Relaxed surfaces of BiGaSe3 (P21/m)

Miller indices refer to the conventional cell with roughly a = 6.0 Å, b = 4.0 Å, c = 12.6 Å, beta = 82.5°. A slab's termination, or an adsorbate's site, needn't be the most stable one. Unless it was free, the lattice is the bulk crystal's, which may come from another functional.

A (101) slab (6 Bi, 6 Ga and 18 Se atoms), relaxed in r2SCAN:
30
Lattice="4.0361 0 0 0 13.1619 0 0 0 29.0883" pbc="T T F"
Se 1.009 5.91 7.183
Se 3.027 0.004 7.498
Se 3.027 9.086 7.783
Bi 3.027 4.133 8.365
Ga 1.009 0.576 8.878
Ga 3.027 11.124 8.922
Bi 1.009 7.556 9.297
Se 1.009 2.646 9.946
Se 1.009 11.706 10.296
Se 3.027 5.746 10.477
Se 1.009 7.572 12.911
Se 3.027 1.513 13.104
Se 3.027 10.65 13.569
Bi 3.027 5.723 13.99
Ga 1.009 2.139 14.45
Ga 3.027 12.723 14.638
Bi 1.009 9.139 15.098
Se 1.009 4.212 15.519
Se 1.009 0.188 15.984
Se 3.027 7.29 16.177
Se 1.009 9.117 18.611
Se 3.027 3.157 18.793
Se 3.027 12.216 19.143
Bi 3.027 7.306 19.791
Ga 3.027 1.124 20.211
Ga 1.009 3.738 20.167
Bi 1.009 10.729 20.723
Se 1.009 5.777 21.306
Se 1.009 1.696 21.59
Se 3.027 8.952 21.906
